Relaxed surfaces of MgTiGe3O9 (R-3)

Miller indices refer to the conventional cell with roughly a = 4.8 Å, c = 39.4 Å. A slab's termination, or an adsorbate's site, needn't be the most stable one. Unless it was free, the lattice is the bulk crystal's, which may come from another functional.

A (1 0 -1 10) slab (24 Ge, 8 Mg, 72 O and 8 Ti atoms), relaxed in r2SCAN:
112
Lattice="4.8612 0 0 0 19.2401 0 0 0 26.1488" pbc="T T F"
O 3.346 1.749 7.322
O 1.009 15.097 7.613
O 3.521 8.804 7.783
O 3.905 18.489 7.869
O 0.789 2.495 7.981
Ge 4.687 0.875 8.125
O 4.166 6.036 8.148
O 1.578 12.583 8.09
Ge 2.318 14.193 8.427
O 3.247 15.946 8.403
O 1.486 0.204 8.578
Mg 4.712 4.117 8.566
Ge 4.598 7.677 8.623
O 0.941 10.084 8.572
Ge 2.316 1.969 8.772
O 3.987 13.594 8.794
Ti 2.569 17.741 8.772
Ti 0.256 11.725 8.931
O 1.47 7.555 9.003
O 2.884 3.74 9.113
Mg 2.409 5.778 9.051
Ge 4.838 15.309 9.07
Ge 2.453 9.294 9.194
O 0.745 16.952 9.499
O 3.315 10.877 9.709
O 3.939 1.273 9.768
O 1.583 14.494 10.086
O 0.874 4.804 10.168
O 3.809 8.144 10.187
O 3.269 17.957 10.479
O 1.553 2.208 10.601
O 0.899 11.921 10.678
O 3.207 5.572 10.938
O 4.075 15.487 10.899
Ge 2.351 3.848 10.969
O 1.787 9.361 11.035
Ge 0.038 17.167 11.194
Ge 2.484 11.092 11.395
O 0.833 18.897 11.357
Ti 4.839 1.439 11.47
Mg 2.432 7.348 11.521
O 4.007 3.287 11.595
O 3.278 12.888 11.601
Ti 2.488 14.718 11.733
Ge 4.797 5.034 11.784
Mg 4.856 8.872 11.781
O 0.579 6.794 12.038
O 1.626 16.53 11.973
Ge 2.436 18.21 12.159
O 3.182 0.695 12.32
O 4.012 10.591 12.316
Ge 0.028 12.291 12.309
O 1.518 4.286 12.563
O 0.845 13.929 12.653
O 4.045 17.487 12.843
O 1.501 11.323 12.99
O 3.36 7.917 13.159
O 0.816 1.753 13.306
O 4.017 5.312 13.496
O 3.343 14.954 13.586
Ge 4.833 6.949 13.84
O 0.849 8.649 13.833
O 1.679 18.545 13.829
Ge 2.425 1.03 13.99
O 4.282 12.446 14.11
O 3.236 2.71 14.176
Ti 2.373 4.522 14.416
Mg 0.005 10.368 14.368
Ge 0.064 14.206 14.365
O 1.583 6.352 14.548
Mg 2.43 11.892 14.628
O 0.854 15.953 14.554
Ti 0.022 17.802 14.679
O 4.028 0.343 14.791
Ge 2.378 8.148 14.754
Ge 4.823 2.073 14.954
O 3.074 9.879 15.114
O 0.786 3.753 15.25
O 1.654 13.668 15.211
Ge 2.51 15.392 15.18
O 3.962 7.319 15.47
O 3.308 17.032 15.548
O 1.592 1.283 15.67
O 1.052 11.096 15.961
O 3.987 14.436 15.981
O 3.278 4.746 16.063
O 1.546 8.363 16.44
O 0.922 17.967 16.381
O 4.116 2.288 16.65
Ge 2.408 9.946 16.955
O 1.977 15.501 17.036
Ge 0.023 3.932 17.079
O 3.391 11.685 17.146
Mg 2.452 13.462 17.098
Ti 4.605 7.515 17.218
Ti 2.292 1.5 17.377
O 0.875 5.646 17.355
Ge 2.545 17.271 17.377
Ge 0.263 11.564 17.526
O 3.92 9.156 17.576
Mg 0.149 15.123 17.583
O 3.375 19.036 17.57
O 1.614 3.294 17.746
Ge 2.543 5.047 17.722
O 0.695 13.204 18.001
Ge 0.174 18.365 18.024
O 3.283 6.657 18.058
O 4.072 16.745 18.168
O 0.956 0.751 18.28
O 1.34 10.436 18.366
O 3.852 4.143 18.536
O 1.515 17.491 18.826

A (2-1-13) slab (30 Ge, 10 Mg, 90 O and 10 Ti atoms), relaxed in r2SCAN:
140
Lattice="8.4198 0 0 -1.4033 13.3852 0 0 0 27.0922" pbc="T T F"
O 0.083 3.161 7.371
O 5.63 3.321 7.384
O 2.833 3.364 7.39
O -0.033 5.503 7.86
Ge 7.104 4.142 7.959
Ge 1.379 4.285 7.996
O 6.892 13.088 8.018
O 4.064 12.321 8.169
Mg 4.234 6.515 8.266
O 1.181 12.568 8.273
Ti 4.191 2.689 8.366
O 2.52 5.711 8.531
O 5.974 5.74 8.517
O 3.846 8.336 8.718
O 0.62 8.404 8.732
Ge 5.347 13.328 8.821
Ge 1.315 0.335 8.947
O 6.622 8.824 8.889
Mg 7.636 6.969 8.951
Ti 2.562 11.908 9.229
O 5.715 1.383 9.29
O 2.762 1.505 9.355
O 0.153 1.649 9.562
Ge 5.069 9.212 9.585
O 4.244 3.932 9.708
Ge -0.205 9.661 9.657
O 1.42 3.904 9.798
O 7.027 3.867 9.777
Mg 2.166 7.963 9.831
O 1.423 10.576 10.119
O 7.128 10.987 10.139
O 4.199 10.665 10.165
Ge 2.761 5.045 10.336
Ge 5.706 5.089 10.313
O 4.226 6.216 10.526
O 5.542 13.024 10.594
O 2.782 13.103 10.624
O 0.066 13.105 10.656
Ti 0.021 2.886 10.801
O 6.907 6.326 10.958
O 1.663 6.351 10.984
Ge 5.641 0.893 11.144
Ge 2.806 0.927 11.182
O 5.335 8.733 11.302
O 0.051 8.884 11.28
O 4.24 2.028 11.646
O 2.798 8.875 11.564
Ti 7.034 12.088 11.623
O 6.959 2.01 11.806
O 1.506 2.073 11.85
Ge 1.367 9.96 12.016
Ge 4.183 10.149 11.975
O 2.86 4.447 12.128
O 5.637 4.388 12.069
O 0.071 4.446 12.166
Mg 4.135 7.339 12.279
Mg 6.998 8.105 12.275
O 5.621 11.137 12.6
O 0.035 11.192 12.6
O 2.755 11.199 12.556
Ge 7.051 5.446 12.7
Ge 1.39 5.686 12.686
O 5.62 0.145 12.905
O 0.014 0.188 13
O 2.805 0.198 12.951
Ti 4.197 3.436 13.152
O -0.062 6.744 13.156
O 5.786 6.723 13.325
Ge 7.017 1.308 13.539
O 2.676 6.766 13.482
Ge 1.403 1.34 13.554
O 4.34 9.267 13.611
O 1.23 9.311 13.767
O 7.078 9.289 13.936
Ti 2.82 12.597 13.94
O -0.014 2.46 14.092
O 5.614 2.451 14.141
O 2.8 2.503 14.187
Ge 5.627 10.347 14.407
Ge -0.034 10.588 14.392
O 4.262 4.834 14.536
O 6.982 4.842 14.492
O 1.396 4.897 14.492
Mg 0.018 7.929 14.817
Mg 2.882 8.694 14.813
O 6.946 11.587 14.926
O 1.38 11.646 15.024
O 4.157 11.586 14.965
Ge 2.833 5.884 15.117
Ge 5.65 6.073 15.076
O 6.913 0.575 15.242
O 1.461 0.638 15.286
O 4.18 0.62 15.446
Ti -0.017 3.946 15.47
O 4.218 7.158 15.528
O 6.966 7.149 15.813
O 1.681 7.3 15.79
Ge 5.614 1.721 15.91
Ge 2.779 1.755 15.948
O 0.11 9.708 16.134
O 5.353 9.682 16.108
Ti 6.995 13.147 16.292
O 6.951 2.929 16.436
O 4.234 2.931 16.468
O 1.475 3.009 16.498
O 2.79 9.818 16.567
Ge 1.31 10.944 16.779
Ge 4.255 10.989 16.757
O 2.817 5.369 16.927
O -0.112 5.046 16.953
O 5.593 5.457 16.974
Mg 4.851 8.07 17.261
O 5.596 12.129 17.294
O -0.01 12.167 17.315
Ge 7.221 6.373 17.435
O 2.773 12.102 17.384
O 8.267 0.999 17.53
Ge 1.947 6.821 17.508
O 5.658 1.143 17.737
O 2.705 1.265 17.802
Ti 4.454 4.125 17.863
Ge 7.104 2.313 18.145
Mg -0.619 9.064 18.141
O 0.394 7.209 18.203
Ge 1.669 2.705 18.271
O 6.397 7.63 18.36
O 3.17 7.697 18.374
O 1.043 10.293 18.575
O 4.497 10.322 18.561
Ti 2.825 13.344 18.726
O 5.836 3.465 18.82
Mg 2.782 9.519 18.826
O 2.953 3.712 18.923
O 0.125 2.946 19.074
Ge 5.637 11.748 19.096
Ge -0.088 11.892 19.133
O 7.05 10.53 19.232
O 1.386 12.713 19.708
O 4.183 12.67 19.702
O 6.934 12.872 19.721

A (2 -1 -1 18) slab (42 Ge, 14 Mg, 126 O and 14 Ti atoms), relaxed in r2SCAN:
196
Lattice="8.4198 0 0 2.8066 19.6453 0 0 0 25.0773" pbc="T T F"
O 5.826 3.857 7.037
O 5.38 1.198 7.128
O 5.581 9.851 7.237
O 5.759 15.938 7.191
O 3.012 3.249 7.27
O 5.241 13.438 7.349
O 8.326 3.281 7.407
O 5.606 7.436 7.449
O 8.124 10.055 7.431
Mg 9.056 18.825 7.393
O 2.756 0.348 7.547
O 3.086 10.108 7.474
O 3.253 16.443 7.481
O 8.269 16.876 7.453
Ge 6.864 2.29 7.556
O 7.689 0.627 7.731
Ge 3.787 1.737 7.721
Ge 7.044 8.667 7.738
Ti 5.651 5.409 7.837
O 2.836 7.441 7.812
O 8.35 7.42 7.833
Ge 4.14 8.681 7.766
O 8.38 14.007 7.812
Ge 4.236 14.947 7.804
Ge 7.344 15.38 7.75
Ti 5.485 11.733 7.936
O 2.76 13.908 8.012
Mg 5.707 17.997 8.06
Mg 1.119 0.762 8.595
O 1.392 5.125 8.799
O 4.211 5.186 8.937
O 7.061 5.238 8.948
Ti 1.386 7.211 8.917
O 9.764 11.718 8.931
Ge 2.792 3.924 8.968
O 9.894 18.132 9.044
O 4.141 11.781 9.144
O 6.955 11.812 9.052
Ti 9.799 13.711 9.089
Ge 8.449 3.823 9.16
Ge 2.72 10.451 9.221
Ge 8.4 10.46 9.177
Ge 2.89 16.896 9.23
O 4.089 18.327 9.17
O 7.317 18.393 9.198
O 4.014 2.401 9.4
O 6.932 2.485 9.366
O 1.364 9.201 9.427
O 1.439 2.638 9.469
O 4.209 9.144 9.536
O 6.958 9.152 9.506
O 4.337 15.6 9.547
O 9.866 15.708 9.518
O 7.105 15.756 9.532
Ge 8.516 16.978 9.507
Mg 7.055 0.38 9.79
O 5.585 6.985 10.521
O 2.785 0.206 10.645
O 2.839 6.96 10.566
O 8.404 7.026 10.623
O 5.594 13.505 10.643
Mg 5.521 2.646 10.721
O 2.849 13.554 10.75
O 8.331 13.555 10.733
O 0.239 0.446 10.817
Ge 7.034 5.813 10.762
O 5.48 0.508 10.908
O 2.952 4.255 10.868
O 8.234 4.344 10.944
Ge 4.186 5.683 10.887
Ti 5.605 9.016 10.884
Ge 6.995 12.279 10.915
O 8.335 10.946 11.03
Ge 4.154 12.253 10.969
Ti 5.617 15.478 11.007
Ge 7.035 18.793 10.998
Mg 2.736 2.099 11.135
O 2.781 10.935 11.057
Ge 4.229 18.665 11.056
O 5.655 4.569 11.174
O 5.588 11.01 11.155
O 2.857 17.399 11.183
O 5.664 17.433 11.188
O 8.454 17.494 11.272
Mg 1.412 4.468 12.169
O 1.349 8.821 12.203
O 4.187 8.847 12.225
O 7.01 8.805 12.23
O 6.969 2.052 12.267
Ge 2.783 7.607 12.279
O 4.224 15.335 12.321
O 7.071 15.332 12.311
O 9.837 15.31 12.296
O 4.378 2.231 12.418
Ge 8.41 7.485 12.447
O 1.256 2.335 12.463
Ti 9.744 10.797 12.453
Ge 2.785 14.039 12.543
Ge 8.441 14.021 12.534
Ge 8.43 0.929 12.63
O 7.164 6.079 12.614
Ti 9.902 17.262 12.625
O 4.042 6.183 12.659
Ge 5.637 0.807 12.798
O 1.451 6.363 12.81
O 4.155 12.727 12.767
O 7.002 12.725 12.756
O 9.809 12.75 12.781
O 4.216 19.255 12.848
Mg 7.008 3.947 12.909
O 7.039 19.213 12.852
O 9.877 19.239 12.875
O 2.772 10.566 13.805
O 2.765 3.846 13.903
Mg 5.683 6.316 13.942
O 5.563 10.626 13.889
O 8.37 10.66 13.894
O 5.639 17.05 13.922
Ge 6.997 9.395 14.022
O 2.892 17.114 14.047
O 8.446 17.125 14.02
O 8.606 4.071 14.133
Ge 4.192 9.266 14.08
Ti 5.61 12.582 14.07
Ge 7.073 15.807 14.108
Ge 4.234 2.732 14.191
O 5.468 4.159 14.209
O 2.94 7.907 14.17
Ge 4.231 15.781 14.163
Ti 5.621 19.044 14.193
Ge 1.385 2.602 14.315
O 8.181 7.969 14.261
O 2.896 14.505 14.344
O 8.378 14.506 14.328
Mg 2.898 5.769 14.356
O 5.635 8.209 14.433
O 5.632 14.555 14.434
O 8.435 1.388 14.455
O 5.581 1.455 14.511
O 2.835 1.43 14.556
Mg 1.365 8.034 15.288
O 4.122 12.304 15.546
O 6.889 12.46 15.53
O 7.017 18.916 15.542
O 6.981 5.777 15.608
Ge 2.711 11.082 15.57
O 9.78 12.352 15.559
O 4.268 18.908 15.572
O 1.487 5.929 15.712
O 4.406 6.013 15.678
O 9.862 18.859 15.651
Ge 8.336 11.163 15.847
Ge 8.39 4.591 15.917
O 3.91 9.667 15.879
O 7.137 9.733 15.907
O 7.086 16.279 15.933
Ge 2.827 17.599 15.9
Ge 8.506 17.609 15.857
O 9.753 9.928 16.034
Ti 9.847 14.349 15.988
O 4.271 16.248 16.026
O 1.359 3.177 16.129
O 4.209 3.229 16.14
Ge 5.628 4.49 16.109
O 9.882 16.342 16.147
Ti 7.034 1.204 16.16
O 7.028 3.289 16.278
Mg 7.301 7.652 16.482
Mg 5.52 10.062 17.017
O 8.466 14.152 17.065
Ti 5.742 16.327 17.142
O 8.489 0.994 17.244
Ti 2.769 3.006 17.241
O 5.584 0.974 17.265
O 9.151 7.787 17.347
Ge 3.882 12.68 17.327
Ge 6.99 13.113 17.273
O 2.846 14.053 17.266
Ge 4.182 19.393 17.339
Ge 7.087 19.379 17.311
Ge 4.633 6.677 17.356
Ge 1.556 6.124 17.521
O 5.664 8.066 17.53
O 2.813 0.979 17.628
O 2.957 11.184 17.624
O 7.974 11.616 17.596
O 3.102 18.005 17.646
O 8.14 17.952 17.604
O 8.513 5.134 17.671
Mg 2.17 9.234 17.685
O 5.985 14.622 17.728
O 5.408 5.165 17.807
O 5.646 18.209 17.84
O 3.04 7.216 17.949
O 5.468 12.122 17.886
O 2.594 4.557 18.04
